Relaxed crystal structures

BiBr3 (R-3), relaxed in HSE06+D3:
{"group": "R-3", "cell": {"a": 7.063, "c": 18.801}, "sites": [["Bi", "6c", 0, 0, 0.1665], ["Br", "18f", 0.0027, 0.3377, 0.4131]]}

SbBr3 (R-3), relaxed in HSE06+D3:
{"group": "R-3", "cell": {"a": 7.113, "c": 18.87}, "sites": [["Sb", "6c", 0, 0, 0.1774], ["Br", "18f", 0.0342, 0.3534, 0.4145]]}

SiI3 (R-3), relaxed in HSE06+D3:
{"group": "R-3", "cell": {"a": 7.041, "c": 21.745}, "sites": [["Si", "6c", 0, 0, 0.0534], ["I", "18f", 0.3273, -0.0044, 0.0864]]}
